Relaxed structures from a DFT study of a (100) superlattice of rutile TiO2 and HfO2; 2 and 2 cation planes in turn, stress-free

They can include metastable forms, forms that only their symmetry keeps from distorting, and reference structures, such as a clean host or a free molecule. Many lattices were held, and may come from another functional. Learned potentials proposed many of the starting structures, and made any amorphous part.

A crystal, started in the rutile structure (HfTiO4), loosely relaxed in PBEsol with the lattice free:
{"group": "P2_1", "cell": {"a": 3.119, "b": 4.703, "c": 9.413, "beta": 90.14}, "sites": [["Hf", "2a", 0.2476, 0.4919, 0.8673], ["O", "2a", 0.2483, 0.8122, 0.7129], ["O", "2a", 0.2508, 0.1916, 0.03], ["O", "2a", 0.2516, 0.7879, 0.2341], ["O", "2a", 0.2521, 0.1968, 0.5231], ["Ti", "2a", 0.318, 0.4988, 0.3822]]}

A crystal, started in the rutile structure (HfTiO4), relaxed in PBEsol with the lattice free:
{"group": "Pc", "cell": {"a": 3.124, "b": 9.409, "c": 5.636, "beta": 123.5}, "sites": [["Hf", "2a", 0.999, 0.3674, 0.0073], ["O", "2a", 0.2842, 0.0228, 0.2993], ["O", "2a", 0.2985, 0.4699, 0.8074], ["O", "2a", 0.6761, 0.2131, 0.6863], ["O", "2a", 0.6999, 0.2658, 0.2107], ["Ti", "2a", 0.0597, 0.1178, 0.4992]]}

A crystal, started in the rutile structure (HfTiO4), relaxed in r2SCAN+rVV10 with the lattice free:
{"group": "Pc", "cell": {"a": 3.124, "b": 9.396, "c": 5.632, "beta": 123.58}, "sites": [["Hf", "2a", 0.9989, 0.3673, 0.0065], ["O", "2a", 0.2887, 0.0231, 0.3008], ["O", "2a", 0.2984, 0.4699, 0.8066], ["O", "2a", 0.6768, 0.2128, 0.6862], ["O", "2a", 0.7011, 0.2658, 0.2106], ["Ti", "2a", 0.0536, 0.1176, 0.4996]]}

A crystal, started in the rutile structure (HfTiO4), relaxed in LDA with the lattice free:
{"group": "Pc", "cell": {"a": 3.095, "b": 9.335, "c": 5.588, "beta": 123.49}, "sites": [["Hf", "2a", 0.9984, 0.3668, 0.0061], ["O", "2a", 0.2895, 0.0227, 0.3015], ["O", "2a", 0.2967, 0.4695, 0.8048], ["O", "2a", 0.679, 0.2122, 0.6857], ["O", "2a", 0.7011, 0.2652, 0.2112], ["Ti", "2a", 0.0527, 0.1173, 0.5009]]}
